Relaxed structures from a DFT study of an O vacancy holding one H in amorphous Ga-Zn oxide (Ga:Zn = 2:1)

They can include metastable forms and reference structures, such as a clean host or a free molecule. Learned potentials proposed many of the starting structures, and made any amorphous part.

A periodic cell (Ga48HO95Zn24, charge -1), relaxed in HSE06:
168
Lattice="12.6909 0 0 0 12.6909 0 0 0 12.6909" pbc="T T T"
O 11.517 0.274 0.03
Ga 10.61 5.388 0.029
Ga 10.488 1.86 0.074
O 3.802 2.414 0.149
Ga 10.36 11.401 0.086
O 3.324 6.233 0.327
O 5.457 9.311 0.35
O 8.312 9.808 0.306
Ga 7.685 0.679 0.506
Ga 5.475 3.026 0.48
Ga 7.409 5.523 0.558
O 7.329 7.341 0.57
Zn 1.067 10.461 0.611
Ga 9.012 8.123 0.692
Ga 2.142 2.764 0.836
O 1.016 4.21 0.802
O 3.616 12.03 0.947
O 2.667 9.203 1.014
O 8.937 1.886 1.055
Ga 4.173 10.307 1.173
O 12.445 8.966 1.407
O 11.562 2.316 1.59
Ga 11.975 4.164 1.662
O 10.106 10.759 1.806
O 1.59 1.379 1.903
Ga 0.408 7.271 1.944
Zn 5.981 8.126 1.9
O 7.192 12.236 1.888
H 12.051 6.129 1.974
Ga 3.342 5.787 2.076
Ga 8.213 10.637 2.12
O 6.056 3.115 2.277
O 8.028 5.401 2.287
O 0.575 11.607 2.253
Ga 2.871 0.17 2.447
Ga 12.522 0.673 2.44
O 9.714 8.077 2.372
O 3.309 3.983 2.486
Ga 11.16 9.21 2.742
Zn 9.698 1.93 2.832
O 2.004 6.877 2.761
O 4.746 6.883 2.787
O 7.143 9.31 2.902
O 4.374 1.112 2.975
Zn 3.05 8.528 3.029
O 4.384 9.972 2.99
O 10.731 0.394 3.101
Ga 7.304 4.053 3.247
Zn 5.966 0.045 3.274
Ga 4.503 2.911 3.366
O 12.437 4.177 3.45
Zn 8.954 6.703 3.573
O 12.021 7.744 3.779
O 8.529 2.881 3.966
Ga 0.914 10.9 4.027
O 8.621 11.021 4.036
O 2.524 11.972 4.011
O 0.338 1.103 4.236
O 1.649 9.203 4.235
O 11.596 10.403 4.167
Ga 10.29 11.745 4.218
Zn 11.82 5.829 4.364
O 10 5.383 4.483
Zn 5.242 6.246 4.507
Ga 12.585 2.807 4.612
Ga 7.734 9.494 4.638
O 6.651 4.927 4.717
Zn 4.04 10.941 4.697
O 5.077 2.891 5.072
O 8.432 7.877 5.065
Ga 0.599 7.99 5.115
O 5.57 12.297 5.11
Ga 9.462 3.864 5.258
O 10.9 2.697 5.468
O 3.566 5.445 5.494
O 0.678 6.198 5.533
Zn 1.584 0.43 5.65
O 1.123 3.247 5.874
O 0.829 11.255 5.931
Ga 1.9 4.925 5.953
O 10.436 12.325 5.986
Zn 4.794 1.295 6.082
O 6.667 9.896 6.107
Ga 6.464 3.726 6.202
O 5.365 7.269 6.157
O 3.724 9.853 6.246
Zn 11.765 10.349 6.365
Ga 10.898 1.291 6.64
O 3.131 0.72 6.684
O 8.377 4.063 6.698
O 0.01 8.664 6.737
O 9.726 9.754 6.679
Ga 6.385 11.661 6.667
Ga 9.149 8.017 6.761
Ga 5.197 8.956 6.773
O 6.48 2.043 7.066
Ga 4.373 5.996 7.062
O 10.482 6.779 7.109
O 7.983 12.386 7.109
O 12.666 1.127 7.212
Zn 2.026 10.225 7.174
Ga 9.515 11.393 7.511
O 5.577 4.697 7.557
Ga 0.929 2.896 7.806
O 2.042 4.506 7.77
Zn 9.021 5.482 7.814
Ga 7.872 1.389 8.037
O 8.006 7.225 8.028
Ga 11.881 7.622 8.032
O 9.738 1.536 8.059
O 5.246 11.666 8.065
O 11.471 11.22 8.179
O 3.355 6.787 8.345
O 12.003 3.444 8.53
Ga 0.068 12.499 8.518
Zn 3.099 0.518 8.579
O 5.365 8.674 8.625
O 2.025 9.174 8.797
O 1.684 11.736 8.844
O 0.238 6.439 8.942
O 1.943 2.008 9.028
Ga 1.944 5.826 9.023
Ga 5.928 4.341 9.347
Ga 6.699 7.537 9.269
O 9.115 11.062 9.312
Ga 3.624 8.475 9.376
Zn 11.009 2.108 9.499
Zn 11.676 5.043 9.489
O 10.966 8.336 9.486
O 7.535 3.485 9.576
O 7.311 0.767 9.685
O 9.691 5.402 9.656
Zn 10.822 10.234 9.786
Ga 5.035 11.375 9.832
O 12.071 0.579 10.035
O 5.919 6.05 10.046
O 4.727 3.259 10.182
O 4.229 0.327 10.319
Zn 9.511 7.362 10.322
Ga 1.908 10.459 10.275
Zn 2.772 3.018 10.409
O 3.777 10.209 10.417
Ga 8.049 11.972 10.413
Zn 5.762 1.643 10.473
Ga 8.883 4.002 10.636
O 2.096 4.9 10.635
O 7.683 8.287 10.634
O 3.547 7.527 10.919
O 6.539 10.989 10.884
O 10.102 2.65 11.142
O 11.892 5.048 11.404
O 1.184 9.239 11.503
Ga 0.35 0.517 11.566
Zn 4.623 5.994 11.591
O 11.145 10.238 11.67
O 1.514 11.799 11.734
O 1.564 1.876 11.86
Ga 6.871 9.422 11.875
Zn 3.203 0.425 12.011
Ga 0.93 5.289 11.99
Zn 12.065 8.496 12.001
O 8.838 12.368 12.078
O 8.82 4.903 12.237
O 10.275 7.289 12.284
Ga 2.442 7.928 12.322
O 6.398 1.636 12.374
O 5.882 4.742 12.654
O 0.791 7.006 12.661

A periodic cell (Ga48HO95Zn24, charge +1), relaxed in r2SCAN:
168
Lattice="12.6909 0 0 0 12.6909 0 0 0 12.6909" pbc="T T T"
O 11.415 0.205 0.036
Ga 10.444 1.826 0.048
Ga 10.716 5.553 0.014
Ga 10.231 11.343 0.028
O 2.97 6.209 0.326
O 8.243 9.867 0.26
Ga 5.367 3.099 0.431
O 5.338 9.283 0.432
Ga 7.584 0.707 0.46
Ga 7.44 5.567 0.47
O 7.35 7.394 0.468
O 0.914 3.981 0.599
Ga 9.02 8.206 0.639
Ga 2.059 2.571 0.657
H 12.429 7.166 0.706
Zn 0.924 10.538 0.698
O 0.575 6.747 0.943
O 8.858 1.918 0.97
O 3.41 11.882 0.981
O 2.489 9.146 1.06
Ga 4.048 10.185 1.393
O 12.491 9.164 1.47
O 11.478 2.347 1.57
Ga 12.004 4.16 1.605
O 10.043 10.741 1.773
Zn 6.044 8.07 1.876
O 7.135 12.286 1.881
O 1.557 1.504 2.041
Ga 3.428 5.862 2.149
Ga 8.141 10.688 2.102
O 6.012 3.122 2.21
O 8.064 5.404 2.196
Ga 1.038 8.025 2.349
O 9.729 8.047 2.318
O 0.573 11.737 2.291
Ga 2.77 0.18 2.458
Ga 12.458 0.764 2.474
O 3.314 4.075 2.515
O 5.074 6.612 2.623
Ga 11.103 9.241 2.68
Zn 9.607 1.926 2.767
O 4.316 1.147 2.854
O 7.137 9.305 2.862
O 10.662 0.407 3.052
Ga 7.28 4.078 3.148
O 2.433 7.081 3.14
O 4.362 9.989 3.185
Zn 5.932 0.155 3.264
Ga 4.465 2.946 3.345
O 12.544 4.2 3.373
Zn 8.928 6.692 3.519
O 12.138 7.643 3.597
O 8.496 2.903 3.917
O 1.433 9.214 4.049
Ga 0.831 10.998 4.044
O 8.558 11.067 4.017
Zn 3.367 8.582 4.069
O 2.474 12.036 4.072
O 11.523 10.396 4.157
Ga 10.23 11.78 4.201
O 0.238 1.1 4.303
Zn 11.854 5.791 4.278
O 10.028 5.406 4.413
Zn 5.322 6.256 4.478
Ga 12.613 2.858 4.605
Ga 7.719 9.501 4.604
O 6.723 4.941 4.671
Zn 4.047 11.192 4.8
O 5.107 2.884 5.038
O 8.421 7.872 5.024
Ga 0.487 7.962 5.129
O 5.546 12.435 5.131
Ga 9.464 3.889 5.186
O 10.927 2.766 5.468
O 3.598 5.492 5.494
O 0.656 6.182 5.554
Zn 1.541 0.489 5.7
O 1.162 3.241 5.883
O 0.782 11.259 5.941
Ga 1.938 4.93 5.951
O 3.595 9.629 5.952
O 6.638 9.972 6.029
O 10.417 12.371 5.963
Ga 6.518 3.743 6.134
O 5.337 7.379 6.074
Zn 4.749 1.411 6.19
Zn 11.668 10.361 6.315
Ga 10.902 1.338 6.622
O 9.659 9.796 6.623
Ga 6.413 11.739 6.641
O 3.127 0.66 6.744
O 8.434 4.068 6.672
Ga 9.143 8.031 6.717
O 0.006 8.714 6.726
Ga 5.187 9.083 6.776
Ga 4.443 6.052 7.036
O 10.524 6.832 7.048
O 6.447 2.13 7.138
Zn 1.944 10.142 7.108
O 7.956 12.516 7.124
O 12.682 1.152 7.25
O 5.699 4.784 7.469
Ga 9.445 11.453 7.47
O 2.117 4.483 7.769
Zn 9.157 5.458 7.776
Ga 0.985 2.915 7.872
O 5.169 11.284 7.917
Ga 11.912 7.601 8.012
Ga 7.885 1.565 8.146
O 9.775 1.557 8.085
O 8.126 7.225 8.082
O 11.389 11.203 8.131
O 3.469 6.708 8.439
Ga 0.017 12.437 8.476
Zn 2.971 0.499 8.642
O 5.389 8.63 8.591
O 12.096 3.493 8.654
O 2.09 9.035 8.687
O 1.613 11.62 8.824
O 0.304 6.437 8.862
Ga 1.986 5.789 9.027
O 1.998 2.076 9.165
Ga 6.1 4.268 9.203
Ga 6.722 7.493 9.242
O 9.002 11.021 9.252
O 7.743 3.407 9.437
Ga 3.694 8.374 9.39
Zn 11.073 2.104 9.493
O 11.049 8.34 9.534
O 9.828 5.432 9.637
O 7.198 0.712 9.666
Zn 11.834 5.07 9.664
Zn 10.712 10.29 9.736
Ga 4.966 11.225 9.735
O 12.021 0.493 10.01
O 4.883 3.221 10.039
O 6.072 5.941 9.992
Zn 9.427 7.372 10.215
Ga 1.799 10.206 10.179
O 4.16 0.169 10.269
O 3.672 10.122 10.429
Ga 7.932 11.905 10.386
Zn 5.653 1.527 10.486
Zn 2.98 3.095 10.466
Ga 8.997 4.035 10.597
O 7.659 8.307 10.607
O 2.265 5.01 10.695
O 6.426 10.904 10.857
O 3.936 7.576 11.043
O 10.262 2.749 11.155
O 1.203 8.656 11.304
Zn 11.96 8.414 11.412
O 12.18 5.621 11.486
Zn 4.633 5.826 11.452
Ga 0.213 0.239 11.561
O 11.14 10.256 11.597
O 1.28 11.383 11.651
Ga 6.759 9.349 11.902
Zn 3.051 12.618 11.876
O 1.616 1.336 11.969
O 8.743 12.379 12.024
O 8.916 4.974 12.187
Ga 1.243 5.445 12.236
O 10.299 7.406 12.223
Ga 2.675 8.002 12.3
O 6.2 1.605 12.394
O 3.649 2.892 12.516
O 5.87 4.805 12.602

A periodic cell (Ga48HO95Zn24, charge +1), relaxed in HSE06:
168
Lattice="12.6909 0 0 0 12.6909 0 0 0 12.6909" pbc="T T T"
O 11.401 0.2 0.009
Ga 10.454 1.825 0.044
Ga 10.717 5.539 0.016
Ga 10.22 11.347 0.02
O 2.953 6.219 0.321
O 8.252 9.86 0.263
Ga 5.365 3.107 0.433
O 5.362 9.299 0.423
Ga 7.588 0.71 0.46
Ga 7.451 5.562 0.485
O 7.364 7.383 0.483
Ga 2.049 2.551 0.638
O 0.932 3.98 0.619
Ga 9.024 8.201 0.645
H 12.404 7.151 0.684
Zn 0.952 10.536 0.717
O 0.557 6.754 0.919
O 8.875 1.903 0.969
O 2.505 9.161 1.033
O 3.42 11.891 0.981
Ga 4.057 10.191 1.366
O 12.493 9.167 1.477
O 11.497 2.329 1.561
Ga 12.016 4.14 1.611
O 10.04 10.754 1.766
Zn 6.054 8.084 1.872
O 7.149 12.295 1.885
O 1.572 1.486 2.027
Ga 3.421 5.878 2.14
Ga 8.146 10.695 2.103
O 6.016 3.13 2.208
O 8.06 5.4 2.209
O 9.732 8.065 2.322
O 0.566 11.732 2.302
Ga 0.986 7.993 2.357
Ga 2.794 0.184 2.463
Ga 12.477 0.763 2.491
O 3.343 4.103 2.535
O 5.035 6.673 2.649
Ga 11.097 9.267 2.671
Zn 9.616 1.913 2.763
O 4.327 1.153 2.865
O 7.144 9.32 2.863
O 10.685 0.411 3.077
O 2.4 7.08 3.118
Ga 7.288 4.067 3.155
O 4.362 9.991 3.157
Zn 5.947 0.169 3.272
Ga 4.475 2.954 3.346
O 12.527 4.183 3.382
Zn 8.946 6.695 3.526
O 12.133 7.637 3.599
O 8.511 2.901 3.911
Zn 3.351 8.588 4.008
Ga 0.84 10.99 4.043
O 8.571 11.065 4.017
O 1.423 9.206 4.058
O 2.483 12.025 4.061
O 11.521 10.395 4.156
Ga 10.236 11.78 4.209
O 0.268 1.115 4.301
Zn 11.856 5.782 4.278
O 10.03 5.401 4.427
Zn 5.308 6.221 4.483
Ga 12.61 2.857 4.625
Ga 7.726 9.506 4.601
O 6.717 4.922 4.67
Zn 4.059 11.174 4.784
O 5.113 2.879 5.035
O 8.424 7.883 5.024
Ga 0.477 7.961 5.132
O 5.555 12.42 5.132
Ga 9.464 3.883 5.189
O 10.922 2.755 5.473
O 3.586 5.479 5.512
O 0.656 6.186 5.55
Zn 1.55 0.478 5.702
O 1.146 3.253 5.903
O 3.611 9.623 5.944
O 0.79 11.252 5.935
Ga 1.926 4.935 5.964
O 6.631 9.96 6.023
O 10.414 12.37 5.968
Ga 6.518 3.738 6.14
O 5.334 7.347 6.083
Zn 4.757 1.403 6.178
Zn 11.673 10.36 6.319
Ga 10.901 1.333 6.628
O 9.656 9.793 6.63
Ga 6.409 11.719 6.644
O 3.13 0.672 6.745
O 8.43 4.075 6.665
Ga 9.135 8.034 6.717
O 12.68 8.704 6.724
Ga 5.19 9.048 6.754
Ga 4.434 6.035 7.049
O 6.46 2.121 7.127
O 10.509 6.837 7.06
Zn 1.972 10.147 7.1
O 7.951 12.498 7.12
O 12.675 1.146 7.254
O 5.685 4.764 7.476
Ga 9.445 11.448 7.465
O 2.094 4.499 7.778
Zn 9.141 5.467 7.783
Ga 0.976 2.921 7.881
O 5.175 11.31 7.929
Ga 11.897 7.603 8.014
Ga 7.883 1.539 8.13
O 9.766 1.553 8.079
O 8.11 7.232 8.069
O 11.389 11.203 8.129
O 3.461 6.707 8.443
Ga 0.015 12.432 8.473
Zn 2.966 0.507 8.642
O 5.385 8.63 8.576
O 12.088 3.483 8.66
O 2.106 9.047 8.684
O 1.61 11.623 8.829
O 0.29 6.443 8.865
Ga 1.972 5.804 9.031
O 2.005 2.09 9.157
Ga 6.104 4.274 9.211
Ga 6.724 7.507 9.237
O 9.001 11.039 9.247
Ga 3.699 8.377 9.387
Zn 11.064 2.093 9.495
O 7.739 3.426 9.453
O 11.04 8.341 9.537
O 9.817 5.433 9.645
O 7.205 0.724 9.665
Zn 11.825 5.068 9.659
Zn 10.695 10.285 9.726
Ga 4.967 11.234 9.735
O 12.029 0.49 10.003
O 4.892 3.231 10.05
O 6.069 5.955 9.977
Zn 9.432 7.364 10.237
Ga 1.812 10.21 10.176
O 4.165 0.173 10.274
Zn 2.988 3.124 10.445
O 3.679 10.126 10.421
Ga 7.932 11.917 10.379
Zn 5.657 1.532 10.495
Ga 8.995 4.036 10.605
O 7.654 8.302 10.614
O 2.235 5.012 10.69
O 6.435 10.907 10.842
O 3.925 7.585 11.042
O 10.254 2.745 11.156
O 1.202 8.661 11.288
Zn 11.955 8.441 11.411
O 12.172 5.577 11.493
Zn 4.672 5.864 11.459
Ga 0.206 0.223 11.554
O 11.12 10.262 11.59
O 1.278 11.378 11.65
Ga 6.775 9.369 11.896
Zn 3.044 12.625 11.875
O 1.599 1.327 11.961
O 8.727 12.371 12.024
O 8.919 4.967 12.198
Ga 1.234 5.431 12.236
O 10.307 7.396 12.239
Ga 2.658 8.001 12.292
O 6.216 1.623 12.4
O 3.65 2.874 12.529
O 5.875 4.815 12.616

A periodic cell (Ga48HO95Zn24, charge +1), relaxed in r2SCAN:
168
Lattice="12.6909 0 0 0 12.6909 0 0 0 12.6909" pbc="T T T"
O 11.564 0.401 0.088
Ga 10.49 1.98 0.094
Ga 10.726 5.588 0.114
O 0.734 6.998 0.097
O 3.834 2.35 0.196
O 3.266 6.179 0.292
O 5.412 9.251 0.342
O 8.279 9.822 0.322
Ga 7.682 0.718 0.474
Ga 5.496 3.032 0.467
Zn 1.05 10.505 0.527
Ga 7.465 5.517 0.6
O 7.382 7.336 0.633
Ga 9.031 8.165 0.741
Ga 2.182 2.764 0.876
O 1.058 4.22 0.867
O 3.573 11.973 0.932
O 2.59 9.142 1.031
O 8.926 1.912 1.061
Ga 4.121 10.245 1.179
O 12.429 9.061 1.358
O 11.475 2.494 1.631
O 10.035 10.97 1.678
Ga 12.049 4.27 1.762
O 7.132 12.273 1.844
O 1.548 1.339 1.868
Ga 0.624 7.543 1.925
Zn 5.988 8.115 1.908
Ga 3.357 5.733 2.048
Ga 8.134 10.698 2.081
O 0.47 11.557 2.215
O 6.063 3.08 2.286
Ga 2.852 0.144 2.427
Ga 12.504 0.648 2.409
O 8.054 5.389 2.35
O 9.87 8.16 2.414
Ga 11.083 9.646 2.439
O 3.298 3.934 2.461
Zn 9.712 1.99 2.83
O 2.032 6.803 2.804
O 4.746 6.854 2.774
O 7.173 9.294 2.888
O 4.33 1.09 2.997
O 4.388 9.896 2.996
O 10.737 0.437 3.106
Zn 3.148 8.429 3.131
H 11.195 7.473 3.182
Zn 5.959 0.079 3.264
Ga 7.296 4.018 3.274
Ga 4.498 2.887 3.369
O 12.57 4.179 3.521
O 12.117 7.246 3.469
Zn 8.864 6.667 3.63
O 2.497 11.875 3.949
O 8.515 2.848 4.01
O 1.451 9.063 4.031
Ga 0.875 10.852 3.978
O 8.625 11.046 3.983
O 11.534 10.367 4.101
O 0.356 1.033 4.227
Ga 10.273 11.801 4.244
O 9.994 5.37 4.528
Zn 5.271 6.236 4.501
Ga 12.633 2.737 4.616
Ga 7.761 9.512 4.629
O 6.679 4.927 4.747
Zn 11.827 5.576 4.678
Zn 4.065 10.957 4.673
O 5.05 2.901 5.085
Ga 0.611 7.887 5.12
O 8.456 7.882 5.062
O 5.558 12.299 5.088
Ga 9.438 3.833 5.302
O 10.928 2.707 5.468
O 3.59 5.464 5.484
Zn 1.573 0.371 5.646
O 0.7 6.146 5.628
O 1.159 3.198 5.892
O 0.814 11.176 5.875
Ga 1.972 4.854 5.978
O 10.454 12.324 5.997
Zn 4.768 1.294 6.076
O 5.416 7.269 6.142
O 3.676 9.778 6.147
O 6.67 9.903 6.085
Ga 6.45 3.725 6.227
Zn 11.757 10.337 6.38
O 3.134 0.618 6.657
Ga 10.907 1.302 6.652
O 12.605 8.594 6.655
Ga 5.189 8.965 6.744
O 9.724 9.752 6.664
Ga 6.372 11.667 6.655
O 8.375 4.035 6.759
Ga 9.151 8.007 6.776
O 6.445 2.039 7.075
Ga 4.407 6.015 7.061
O 10.486 6.765 7.149
O 7.978 12.396 7.07
O 12.678 1.115 7.205
Zn 2.06 10.268 7.165
Ga 9.496 11.395 7.501
O 5.59 4.707 7.584
Ga 0.928 2.877 7.83
O 2.072 4.466 7.802
Zn 9.021 5.453 7.874
Ga 7.87 1.394 8.006
O 5.202 11.599 8.034
O 9.737 1.525 8.063
O 8.037 7.231 8.08
Ga 11.893 7.599 8.073
O 11.471 11.222 8.171
O 3.338 6.798 8.307
Ga 0.062 12.513 8.539
Zn 3.117 0.502 8.562
O 12.003 3.451 8.552
O 5.345 8.682 8.603
O 1.985 9.165 8.751
O 1.683 11.727 8.799
O 1.935 1.959 9.041
Ga 1.964 5.811 9.037
O 0.251 6.428 8.99
Ga 6.676 7.555 9.271
Ga 3.594 8.464 9.342
O 9.083 11.035 9.292
Ga 5.936 4.359 9.384
Zn 10.982 2.118 9.505
O 7.273 0.768 9.639
Zn 11.702 5.022 9.572
O 11.055 8.35 9.594
O 7.561 3.551 9.651
O 9.724 5.457 9.709
Zn 10.82 10.282 9.769
Ga 5.01 11.351 9.819
O 12.038 0.577 10.054
O 5.895 6.078 10.068
O 4.72 3.281 10.222
Ga 1.881 10.456 10.235
O 4.223 0.318 10.299
Zn 9.467 7.409 10.291
Zn 5.748 1.651 10.441
Zn 2.767 3 10.407
O 3.744 10.181 10.409
Ga 8.007 11.974 10.372
O 7.667 8.299 10.645
Ga 8.914 4.075 10.714
O 2.102 4.883 10.651
O 3.488 7.484 10.878
O 6.508 10.992 10.892
O 10.117 2.695 11.143
O 11.932 5.059 11.494
O 1.155 9.198 11.458
Ga 0.375 0.577 11.555
Zn 4.614 5.981 11.588
O 11.204 10.354 11.639
Zn 12.014 8.512 11.746
O 1.495 11.802 11.697
O 1.598 1.917 11.858
Ga 6.843 9.425 11.881
Zn 3.238 0.432 12.011
O 8.822 12.428 12.009
Ga 1 5.283 12.052
O 6.41 1.667 12.322
O 10.3 7.405 12.276
Ga 2.421 7.926 12.283
O 8.961 4.931 12.364
Ga 10.378 11.571 12.645
O 5.917 4.766 12.687

A periodic cell (Ga48HO95Zn24, charge +1), relaxed in HSE06:
168
Lattice="12.6909 0 0 0 12.6909 0 0 0 12.6909" pbc="T T T"
O 5.928 4.769 0.01
O 11.549 0.391 0.051
Ga 10.492 1.968 0.084
Ga 10.725 5.586 0.112
O 0.737 6.994 0.1
O 3.837 2.366 0.198
O 3.273 6.192 0.298
O 5.423 9.268 0.342
O 8.28 9.819 0.328
Ga 7.681 0.715 0.47
Ga 5.497 3.04 0.478
Zn 1.057 10.499 0.529
Ga 7.472 5.519 0.614
O 7.391 7.333 0.653
Ga 9.031 8.168 0.752
Ga 2.178 2.743 0.858
O 1.062 4.198 0.851
O 3.567 11.973 0.934
O 2.597 9.148 1.019
O 8.936 1.892 1.052
Ga 4.123 10.249 1.173
O 12.438 9.069 1.362
O 11.484 2.472 1.614
Ga 12.06 4.242 1.749
O 10.036 10.974 1.67
O 7.144 12.279 1.849
O 1.554 1.337 1.877
Ga 0.617 7.541 1.916
Zn 5.987 8.129 1.912
Ga 3.36 5.745 2.049
Ga 8.139 10.704 2.082
O 0.474 11.562 2.228
O 6.065 3.083 2.292
Ga 2.86 0.147 2.431
Ga 12.518 0.647 2.437
O 8.056 5.384 2.359
O 9.885 8.171 2.413
Ga 11.09 9.661 2.432
O 3.314 3.955 2.472
Zn 9.714 1.978 2.82
O 2.026 6.812 2.788
O 4.738 6.867 2.786
O 7.181 9.304 2.888
O 4.332 1.098 2.995
O 4.388 9.901 2.983
O 10.752 0.438 3.123
Zn 3.144 8.435 3.121
H 11.2 7.494 3.17
Zn 5.966 0.1 3.265
Ga 7.297 4.016 3.281
Ga 4.498 2.895 3.369
O 12.56 4.152 3.51
O 12.115 7.258 3.458
Zn 8.879 6.659 3.64
O 2.503 11.876 3.947
O 8.528 2.855 4.002
O 1.455 9.065 4.043
Ga 0.884 10.85 3.981
O 8.639 11.04 3.98
O 11.538 10.371 4.095
O 0.373 1.044 4.236
Ga 10.28 11.797 4.247
O 10.002 5.367 4.543
Zn 5.252 6.223 4.512
Ga 12.629 2.736 4.634
Zn 11.84 5.572 4.63
Ga 7.769 9.512 4.623
O 6.668 4.918 4.745
Zn 4.074 10.952 4.665
O 5.054 2.898 5.081
Ga 0.605 7.891 5.119
O 8.457 7.886 5.062
O 5.566 12.296 5.085
Ga 9.44 3.831 5.304
O 10.924 2.698 5.473
O 3.583 5.451 5.509
Zn 1.585 0.362 5.649
O 0.701 6.149 5.602
O 1.142 3.211 5.906
O 0.82 11.171 5.875
Ga 1.959 4.861 5.991
O 10.451 12.321 5.998
Zn 4.774 1.293 6.072
O 5.393 7.265 6.148
O 3.695 9.785 6.149
O 6.668 9.895 6.07
Ga 6.448 3.726 6.231
Zn 11.761 10.333 6.384
Ga 6.374 11.653 6.646
O 3.14 0.627 6.666
Ga 10.904 1.295 6.653
O 8.373 4.045 6.75
O 12.588 8.582 6.65
Ga 5.196 8.959 6.745
O 9.718 9.749 6.67
Ga 9.137 8.009 6.778
O 6.458 2.038 7.064
Ga 4.402 6.01 7.076
O 7.976 12.384 7.061
O 12.669 1.114 7.21
O 10.466 6.774 7.163
Zn 2.085 10.277 7.166
Ga 9.495 11.39 7.494
O 5.587 4.703 7.59
Ga 0.911 2.883 7.837
O 2.044 4.477 7.808
Zn 9.008 5.462 7.88
Ga 7.866 1.372 7.993
O 5.226 11.585 8.033
O 9.728 1.519 8.052
O 8.019 7.239 8.074
Ga 11.876 7.598 8.072
O 11.467 11.22 8.167
O 3.335 6.787 8.324
Ga 0.058 12.505 8.532
Zn 3.097 0.513 8.571
O 11.991 3.445 8.561
O 5.341 8.671 8.6
O 2.002 9.169 8.748
O 1.675 11.724 8.805
O 1.932 1.979 9.039
Ga 1.949 5.817 9.039
O 0.238 6.43 8.98
Ga 6.674 7.559 9.277
Ga 3.598 8.46 9.347
O 9.08 11.052 9.284
Ga 5.938 4.365 9.389
Zn 10.969 2.105 9.503
O 7.274 0.772 9.632
Zn 11.695 5.023 9.572
O 11.048 8.349 9.596
O 7.556 3.568 9.676
O 9.716 5.458 9.717
Zn 10.801 10.278 9.761
Ga 5.011 11.351 9.812
O 12.051 0.58 10.042
O 5.893 6.082 10.065
O 4.723 3.282 10.213
Ga 1.888 10.446 10.233
O 4.228 0.313 10.296
Zn 9.467 7.404 10.308
Zn 2.773 3.018 10.395
O 3.748 10.186 10.4
Ga 8 11.978 10.364
Zn 5.751 1.654 10.452
Ga 8.915 4.079 10.725
O 2.088 4.894 10.653
O 7.66 8.295 10.655
O 3.5 7.499 10.889
O 6.512 10.988 10.878
O 10.118 2.702 11.145
O 1.159 9.184 11.448
Ga 0.373 0.557 11.547
O 11.93 5.062 11.495
Zn 4.626 5.997 11.599
O 11.185 10.351 11.632
Zn 12.01 8.521 11.73
O 1.485 11.783 11.691
O 1.613 1.879 11.858
Ga 6.849 9.437 11.883
Zn 3.234 0.423 12.005
O 8.807 12.418 12.004
Ga 0.991 5.283 12.055
O 6.41 1.673 12.335
O 10.297 7.402 12.29
Ga 2.421 7.923 12.285
O 8.961 4.933 12.373
Ga 10.366 11.569 12.635
